Relaxed crystal structures

AuAlSi2 (P4/nmm), relaxed in r2SCAN:
{"group": "P4/nmm", "origin": 2, "cell": {"a": 3.489, "c": 11.439}, "sites": [["Au", "2c", 0.25, 0.25, 0.2462], ["Al", "2c", 0.25, 0.25, 0.6946], ["Si", "2c", 0.25, 0.25, 0.0327], ["Si", "2c", 0.25, 0.25, 0.4685]]}

AuAlSi2 (P3m1), relaxed in r2SCAN:
{"group": "P3m1", "cell": {"a": 3.863, "c": 120.001}, "sites": [["Au", "1a", 0, 0, 0], ["Au", "1a", 0, 0, 0.0231], ["Au", "1a", 0, 0, 0.0465], ["Au", "1a", 0, 0, 0.07], ["Au", "1a", 0, 0, 0.0935], ["Au", "1a", 0, 0, 0.117], ["Au", "1a", 0, 0, 0.1403], ["Au", "1a", 0, 0, 0.1637], ["Au", "1a", 0, 0, 0.1871], ["Au", "1a", 0, 0, 0.2106], ["Au", "1a", 0, 0, 0.2339], ["Au", "1a", 0, 0, 0.2574], ["Au", "1a", 0, 0, 0.2808], ["Au", "1a", 0, 0, 0.3043], ["Au", "1a", 0, 0, 0.3276], ["Au", "1a", 0, 0, 0.351], ["Au", "1a", 0, 0, 0.3746], ["Au", "1a", 0, 0, 0.3981], ["Au", "1a", 0, 0, 0.4215], ["Au", "1a", 0, 0, 0.4454], ["Al", "1b", "1/3", "2/3", 0.0111], ["Al", "1c", "2/3", "1/3", 0.0352], ["Al", "1b", "1/3", "2/3", 0.0585], ["Al", "1c", "2/3", "1/3", 0.0818], ["Al", "1b", "1/3", "2/3", 0.1052], ["Al", "1c", "2/3", "1/3", 0.1286], ["Al", "1b", "1/3", "2/3", 0.152], ["Al", "1c", "2/3", "1/3", 0.1754], ["Al", "1b", "1/3", "2/3", 0.1989], ["Al", "1c", "2/3", "1/3", 0.2223], ["Al", "1b", "1/3", "2/3", 0.2457], ["Al", "1c", "2/3", "1/3", 0.2691], ["Al", "1b", "1/3", "2/3", 0.2925], ["Al", "1c", "2/3", "1/3", 0.316], ["Al", "1b", "1/3", "2/3", 0.3393], ["Al", "1c", "2/3", "1/3", 0.3628], ["Al", "1b", "1/3", "2/3", 0.3862], ["Al", "1c", "2/3", "1/3", 0.4096], ["Al", "1b", "1/3", "2/3", 0.4331], ["Al", "1c", "2/3", "1/3", 0.456], ["Si", "1c", "2/3", "1/3", 0.4765], ["Si", "1b", "1/3", "2/3", 0.483], ["Si", "1b", "1/3", "2/3", 0.5026], ["Si", "1a", 0, 0, 0.5091], ["Si", "1a", 0, 0, 0.5288], ["Si", "1c", "2/3", "1/3", 0.5353], ["Si", "1c", "2/3", "1/3", 0.5549], ["Si", "1b", "1/3", "2/3", 0.5614], ["Si", "1b", "1/3", "2/3", 0.5811], ["Si", "1a", 0, 0, 0.5876], ["Si", "1a", 0, 0, 0.6072], ["Si", "1c", "2/3", "1/3", 0.6138], ["Si", "1c", "2/3", "1/3", 0.6334], ["Si", "1b", "1/3", "2/3", 0.6399], ["Si", "1b", "1/3", "2/3", 0.6596], ["Si", "1a", 0, 0, 0.6661], ["Si", "1a", 0, 0, 0.6857], ["Si", "1c", "2/3", "1/3", 0.6922], ["Si", "1c", "2/3", "1/3", 0.7119], ["Si", "1b", "1/3", "2/3", 0.7184], ["Si", "1b", "1/3", "2/3", 0.738], ["Si", "1a", 0, 0, 0.7446], ["Si", "1a", 0, 0, 0.7642], ["Si", "1c", "2/3", "1/3", 0.7707], ["Si", "1c", "2/3", "1/3", 0.7904], ["Si", "1b", "1/3", "2/3", 0.7969], ["Si", "1b", "1/3", "2/3", 0.8165], ["Si", "1a", 0, 0, 0.823], ["Si", "1a", 0, 0, 0.8427], ["Si", "1c", "2/3", "1/3", 0.8492], ["Si", "1c", "2/3", "1/3", 0.8688], ["Si", "1b", "1/3", "2/3", 0.8754], ["Si", "1b", "1/3", "2/3", 0.895], ["Si", "1a", 0, 0, 0.9015], ["Si", "1a", 0, 0, 0.9212], ["Si", "1c", "2/3", "1/3", 0.9277], ["Si", "1c", "2/3", "1/3", 0.9473], ["Si", "1b", "1/3", "2/3", 0.9538], ["Si", "1b", "1/3", "2/3", 0.9735], ["Si", "1a", 0, 0, 0.98]]}

AuAl (Pnma), no spin, relaxed in r2SCAN:
{"group": "Pnma", "cell": {"a": 6.197, "b": 3.566, "c": 6.248}, "sites": [["Au", "4c", 0.0076, 0.25, 0.1876], ["Al", "4c", 0.1768, 0.25, 0.5736]]}

AuAlSi2 (C2/m), relaxed in r2SCAN:
{"group": "C2/m", "cell": {"a": 125.619, "b": 3.8, "c": 6.271, "beta": 89.32}, "sites": [["Si", "4i", 0.0088, 0, 0.0604], ["Si", "4i", 0.0088, 0, 0.4353], ["Si", "4i", 0.0178, 0.5, 0.5581], ["Si", "4i", 0.0177, 0.5, 0.933], ["Si", "4i", 0.0352, 0.5, 0.0537], ["Si", "4i", 0.0355, 0.5, 0.4286], ["Si", "4i", 0.0444, 0, 0.5514], ["Si", "4i", 0.0441, 0, 0.9263], ["Si", "4i", 0.0616, 0, 0.0469], ["Si", "4i", 0.0621, 0, 0.4216], ["Si", "4i", 0.0712, 0.5, 0.5444], ["Si", "4i", 0.0704, 0.5, 0.9194], ["Si", "4i", 0.0879, 0.5, 0.0392], ["Si", "4i", 0.0889, 0.5, 0.4135], ["Si", "4i", 0.098, 0, 0.5377], ["Si", "4i", 0.0967, 0, 0.9122], ["Si", "4i", 0.1141, 0, 0.0334], ["Si", "4i", 0.116, 0, 0.407], ["Si", "4i", 0.1252, 0.5, 0.5443], ["Si", "4i", 0.1229, 0.5, 0.9146], ["Al", "4i", 0.1387, 0, 0.3008], ["Au", "4i", 0.1414, 0.5, 0.0253], ["Au", "4i", 0.1456, 0.5, 0.5434], ["Al", "4i", 0.1519, 0, 0.8489], ["Al", "4i", 0.1601, 0.5, 0.1995], ["Au", "4i", 0.1637, 0, 0.5067], ["Au", "4i", 0.1709, 0, 1.0075], ["Al", "4i", 0.1748, 0.5, 0.6933], ["Al", "4i", 0.1831, 0, 0.3421], ["Au", "4i", 0.1882, 0.5, 0.0197], ["Au", "4i", 0.1937, 0.5, 0.5194], ["Al", "4i", 0.1987, 0, 0.8371], ["Al", "4i", 0.2071, 0.5, 0.1879], ["Au", "4i", 0.2114, 0, 0.5028], ["Au", "4i", 0.2177, 0, 1.0015], ["Al", "4i", 0.2222, 0.5, 0.6811], ["Al", "4i", 0.2305, 0, 0.332], ["Au", "4i", 0.2352, 0.5, 0.0105], ["Au", "4i", 0.2412, 0.5, 0.5089], ["Al", "4i", 0.2458, 0, 0.8253]]}

AuAlSi2 (Pm), relaxed in r2SCAN:
{"group": "Pm", "cell": {"a": 6.496, "b": 3.813, "c": 61.373, "beta": 89.87}, "sites": [["Au", "1a", 0.205, 0, 0], ["Au", "1b", 0.8072, 0.5, -0.0011], ["Au", "1a", 0.3209, 0, 0.0455], ["Au", "1b", 0.7098, 0.5, 0.0442], ["Au", "1a", 0.2074, 0, 0.0921], ["Au", "1b", 0.8193, 0.5, 0.0909], ["Au", "1a", 0.3177, 0, 0.1394], ["Au", "1b", 0.7053, 0.5, 0.1382], ["Au", "1a", 0.2027, 0, 0.1864], ["Au", "1b", 0.8158, 0.5, 0.1852], ["Au", "1a", 0.3149, 0, 0.2331], ["Au", "1b", 0.7021, 0.5, 0.2319], ["Au", "1a", 0.2023, 0, 0.28], ["Au", "1b", 0.8133, 0.5, 0.2788], ["Au", "1a", 0.3134, 0, 0.3273], ["Au", "1b", 0.7011, 0.5, 0.3259], ["Au", "1a", 0.2, 0, 0.3741], ["Au", "1b", 0.8071, 0.5, 0.3726], ["Au", "1a", 0.2966, 0, 0.4207], ["Au", "1b", 0.7179, 0.5, 0.4201], ["Al", "1a", 0.5798, 0, 0.011], ["Al", "1b", 0.0966, 0.5, 0.0273], ["Al", "1a", 0.9299, 0, 0.0615], ["Al", "1b", 0.4335, 0.5, 0.0745], ["Al", "1a", 0.5948, 0, 0.1087], ["Al", "1b", 0.0941, 0.5, 0.1215], ["Al", "1a", 0.9295, 0, 0.1554], ["Al", "1b", 0.4272, 0.5, 0.1685], ["Al", "1a", 0.591, 0, 0.2025], ["Al", "1b", 0.0908, 0.5, 0.2157], ["Al", "1a", 0.9256, 0, 0.2496], ["Al", "1b", 0.4265, 0.5, 0.2626], ["Al", "1a", 0.5891, 0, 0.2966], ["Al", "1b", 0.0899, 0.5, 0.3093], ["Al", "1a", 0.9253, 0, 0.3434], ["Al", "1b", 0.4229, 0.5, 0.3565], ["Al", "1a", 0.5861, 0, 0.3906], ["Al", "1b", 0.0839, 0.5, 0.4033], ["Al", "1a", 0.9256, 0, 0.4397], ["Al", "1b", 0.4078, 0.5, 0.4452], ["Si", "1a", 0.915, 0, 0.4807], ["Si", "1b", 0.4126, 0.5, 0.4845], ["Si", "1a", 0.242, 0, 0.4964], ["Si", "1b", 0.7548, 0.5, 0.4951], ["Si", "1a", 0.2444, 0, 0.5347], ["Si", "1b", 0.7501, 0.5, 0.5336], ["Si", "1a", 0.5834, 0, 0.5469], ["Si", "1b", 0.081, 0.5, 0.5479], ["Si", "1a", 0.5818, 0, 0.5854], ["Si", "1b", 0.0804, 0.5, 0.5861], ["Si", "1a", 0.9149, 0, 0.5992], ["Si", "1b", 0.4171, 0.5, 0.5988], ["Si", "1a", 0.9143, 0, 0.6375], ["Si", "1b", 0.4156, 0.5, 0.6373], ["Si", "1a", 0.2502, 0, 0.6505], ["Si", "1b", 0.7496, 0.5, 0.6508], ["Si", "1a", 0.249, 0, 0.6889], ["Si", "1b", 0.7487, 0.5, 0.6891], ["Si", "1a", 0.5836, 0, 0.7023], ["Si", "1b", 0.084, 0.5, 0.7023], ["Si", "1a", 0.5827, 0, 0.7406], ["Si", "1b", 0.0828, 0.5, 0.7406], ["Si", "1a", 0.9176, 0, 0.7539], ["Si", "1b", 0.4178, 0.5, 0.7539], ["Si", "1a", 0.9164, 0, 0.7923], ["Si", "1b", 0.4169, 0.5, 0.7922], ["Si", "1a", 0.2517, 0, 0.8054], ["Si", "1b", 0.7514, 0.5, 0.8056], ["Si", "1a", 0.2509, 0, 0.8437], ["Si", "1b", 0.7502, 0.5, 0.844], ["Si", "1a", 0.5847, 0, 0.8573], ["Si", "1b", 0.0863, 0.5, 0.857], ["Si", "1a", 0.5829, 0, 0.8957], ["Si", "1b", 0.0859, 0.5, 0.8953], ["Si", "1a", 0.9201, 0, 0.9084], ["Si", "1b", 0.4189, 0.5, 0.9093], ["Si", "1a", 0.9182, 0, 0.9466], ["Si", "1b", 0.4165, 0.5, 0.9479], ["Si", "1a", 0.2498, 0, 0.961], ["Si", "1b", 0.7552, 0.5, 0.9601]]}

AuAlSi2 (R-3m), relaxed in r2SCAN:
{"group": "R-3m", "cell": {"a": 4.118, "c": 31.39}, "sites": [["Si", "6c", 0, 0, 0.3443], ["Si", "6c", 0, 0, 0.4192], ["Au", "6c", 0, 0, 0.1118], ["Al", "6c", 0, 0, 0.196]]}

AuAlSi2 (C2/m), relaxed in r2SCAN:
{"group": "C2/m", "cell": {"a": 139.83, "b": 3.851, "c": 5.612, "beta": 89.69}, "sites": [["Si", "4i", 0.0068, 0, 0.1246], ["Si", "4i", 0.0068, 0.5, 0.3735], ["Si", "4i", 0.0205, 0.5, 0.6227], ["Si", "4i", 0.0205, 0, 0.8717], ["Si", "4i", 0.0341, 0, 0.1209], ["Si", "4i", 0.0341, 0.5, 0.3698], ["Si", "4i", 0.0477, 0.5, 0.619], ["Si", "4i", 0.0478, 0, 0.868], ["Si", "4i", 0.0614, 0, 0.1172], ["Si", "4i", 0.0614, 0.5, 0.3661], ["Si", "4i", 0.075, 0.5, 0.6154], ["Si", "4i", 0.0751, 0, 0.8643], ["Si", "4i", 0.0888, 0, 0.1134], ["Si", "4i", 0.0886, 0.5, 0.3624], ["Si", "4i", 0.1022, 0.5, 0.6123], ["Si", "4i", 0.1025, 0, 0.8607], ["Si", "4i", 0.1162, 0, 0.1105], ["Si", "4i", 0.1157, 0.5, 0.3583], ["Si", "4i", 0.129, 0.5, 0.6142], ["Si", "4i", 0.13, 0, 0.8605], ["Al", "4i", 0.1427, 0.5, 0.3334], ["Au", "4i", 0.1463, 0, 0.032], ["Au", "4i", 0.1534, 0, 0.5307], ["Al", "4i", 0.1562, 0.5, 0.8399], ["Al", "4i", 0.1645, 0, 0.179], ["Au", "4i", 0.1697, 0.5, 0.5016], ["Au", "4i", 0.1748, 0.5, 0.0008], ["Al", "4i", 0.1793, 0, 0.6831], ["Al", "4i", 0.1874, 0.5, 0.3349], ["Au", "4i", 0.1916, 0, 0.0189], ["Au", "4i", 0.1974, 0, 0.5177], ["Al", "4i", 0.2015, 0.5, 0.835], ["Al", "4i", 0.2096, 0, 0.1762], ["Au", "4i", 0.2139, 0.5, 0.4936], ["Au", "4i", 0.2196, 0.5, -0.0071], ["Al", "4i", 0.2238, 0, 0.6753], ["Al", "4i", 0.2318, 0.5, 0.3311], ["Au", "4i", 0.2361, 0, 0.0128], ["Au", "4i", 0.2417, 0, 0.5119], ["Al", "4i", 0.246, 0.5, 0.829]]}

AuAlSi2 (C2/m), relaxed in r2SCAN:
{"group": "C2/m", "cell": {"a": 127.176, "b": 3.792, "c": 6.214, "beta": 90.17}, "sites": [["Si", "4i", 0.0087, 0, 0.0625], ["Si", "4i", 0.0087, 0, 0.4386], ["Si", "4i", 0.0175, 0.5, 0.5631], ["Si", "4i", 0.0176, 0.5, 0.9393], ["Si", "4i", 0.0351, 0.5, 0.0643], ["Si", "4i", 0.0349, 0.5, 0.4404], ["Si", "4i", 0.0438, 0, 0.565], ["Si", "4i", 0.0439, 0, 0.9411], ["Si", "4i", 0.0614, 0, 0.0662], ["Si", "4i", 0.0611, 0, 0.4423], ["Si", "4i", 0.0699, 0.5, 0.5669], ["Si", "4i", 0.0703, 0.5, 0.943], ["Si", "4i", 0.0878, 0.5, 0.0686], ["Si", "4i", 0.0873, 0.5, 0.4445], ["Si", "4i", 0.096, 0, 0.5692], ["Si", "4i", 0.0968, 0, 0.9449], ["Si", "4i", 0.1144, 0, 0.0716], ["Si", "4i", 0.1134, 0, 0.4511], ["Si", "4i", 0.1225, 0.5, 0.5696], ["Si", "4i", 0.1242, 0.5, 0.9501], ["Al", "4i", 0.1376, 0.5, 0.3203], ["Au", "4i", 0.1407, 0, 0.0021], ["Au", "4i", 0.148, 0, 0.5095], ["Al", "4i", 0.1515, 0.5, 0.8124], ["Al", "4i", 0.1598, 0, 0.1719], ["Au", "4i", 0.1652, 0.5, 0.4881], ["Au", "4i", 0.1702, 0.5, 0.9877], ["Al", "4i", 0.1755, 0, 0.672], ["Al", "4i", 0.1837, 0.5, 0.316], ["Au", "4i", 0.188, 0, 0.0035], ["Au", "4i", 0.1943, 0, 0.5028], ["Al", "4i", 0.1989, 0.5, 0.8216], ["Al", "4i", 0.207, 0, 0.1706], ["Au", "4i", 0.2117, 0.5, 0.4906], ["Au", "4i", 0.2177, 0.5, 0.9912], ["Al", "4i", 0.2224, 0, 0.6735], ["Al", "4i", 0.2306, 0.5, 0.3229], ["Au", "4i", 0.2352, 0, 0.0058], ["Au", "4i", 0.2413, 0, 0.5061], ["Al", "4i", 0.2459, 0.5, 0.8259]]}

AuAlSi2 (Imm2), relaxed in r2SCAN:
{"group": "Imm2", "cell": {"a": 4.248, "b": 12.845, "c": 5.843}, "sites": [["Si", "2a", 0, 0, 0.01], ["Al", "4d", 0, 0.3474, -0.0092], ["Si", "2b", 0.5, 0, 0.2324], ["Si", "4d", 0.5, 0.3443, 0.2835], ["Au", "4d", 0.5, 0.2415, 0.9027]]}

AuAlSi2 (Cmc21), relaxed in r2SCAN:
{"group": "Cmc2_1", "cell": {"a": 3.865, "b": 139.813, "c": 5.603}, "sites": [["Au", "4a", 0, 0.0028, 0.6667], ["Al", "4a", 0.5, 0.007, 0.9843], ["Al", "4a", 0, 0.0151, 0.3266], ["Au", "4a", 0.5, 0.0193, 0.6444], ["Au", "4a", 0.5, 0.025, 1.1442], ["Al", "4a", 0, 0.0292, 0.8262], ["Al", "4a", 0.5, 0.0373, 0.484], ["Au", "4a", 0, 0.0415, 0.1663], ["Au", "4a", 0, 0.0471, 0.6657], ["Al", "4a", 0.5, 0.0513, 0.9833], ["Al", "4a", 0, 0.0595, 0.3257], ["Au", "4a", 0.5, 0.0635, 0.6429], ["Au", "4a", 0.5, 0.0694, 1.1395], ["Al", "4a", 0, 0.0737, 0.8347], ["Al", "4a", 0.5, 0.0815, 0.476], ["Au", "4a", 0, 0.0872, 0.1584], ["Au", "4a", 0, 0.0908, 0.6575], ["Al", "4a", 0.5, 0.0973, 0.9527], ["Al", "4a", 0, 0.1075, 0.233], ["Au", "4a", 0.5, 0.1047, 0.51], ["Si", "4a", 0.5, 0.1206, 0.6882], ["Si", "4a", 0, 0.1205, 0.9323], ["Si", "4a", 0.5, 0.134, 0.4325], ["Si", "4a", 0, 0.1341, 0.1857], ["Si", "4a", 0.5, 0.1477, 0.6854], ["Si", "4a", 0, 0.1477, 0.9332], ["Si", "4a", 0.5, 0.1613, 0.4336], ["Si", "4a", 0, 0.1613, 0.1853], ["Si", "4a", 0.5, 0.1749, 0.6852], ["Si", "4a", 0, 0.175, 0.9337], ["Si", "4a", 0.5, 0.1886, 0.4337], ["Si", "4a", 0, 0.1886, 0.1852], ["Si", "4a", 0.5, 0.2022, 0.6852], ["Si", "4a", 0, 0.2022, 0.9338], ["Si", "4a", 0.5, 0.2159, 0.4338], ["Si", "4a", 0, 0.2159, 0.1852], ["Si", "4a", 0.5, 0.2295, 0.6852], ["Si", "4a", 0, 0.2295, 0.9338], ["Si", "4a", 0.5, 0.2432, 0.4338], ["Si", "4a", 0, 0.2432, 0.1852]]}

AuAlSi2 (P21/m), relaxed in r2SCAN:
{"group": "P2_1/m", "cell": {"a": 6.555, "b": 3.84, "c": 36.49, "beta": 90.13}, "sites": [["Au", "2e", 0.0218, 0.25, 0.3503], ["Au", "2e", 0.2447, 0.25, 0.4144], ["Au", "2e", 0.2511, 0.25, 0.5301], ["Au", "2e", 0.3205, 0.25, 0.6475], ["Au", "2e", 0.6102, 0.25, 0.7074], ["Au", "2e", 0.7468, 0.25, 0.2912], ["Al", "2e", 0.0176, 0.25, 0.4713], ["Al", "2e", 0.0412, 0.25, 0.5936], ["Al", "2e", 0.414, 0.25, 0.3464], ["Al", "2e", 0.4743, 0.25, 0.4709], ["Al", "2e", 0.4917, 0.25, 0.5868], ["Al", "2e", 0.9914, 0.25, 0.7011], ["Si", "2e", 0.0822, 0.25, 0.8803], ["Si", "2e", 0.0836, 0.25, 0.945], ["Si", "2e", 0.0848, 0.25, 0.1415], ["Si", "2e", 0.0817, 0.25, 0.2063], ["Si", "2e", 0.4148, 0.25, 0.0536], ["Si", "2e", 0.4158, 0.25, 0.118], ["Si", "2e", 0.4205, 0.25, 0.8599], ["Si", "2e", 0.4238, 0.25, 0.7954], ["Si", "2e", 0.7427, 0.25, 0.2261], ["Si", "2e", 0.7511, 0.25, 0.9682], ["Si", "2e", 0.7517, 0.25, 0.0327], ["Si", "2e", 0.7552, 0.25, 0.7703]]}
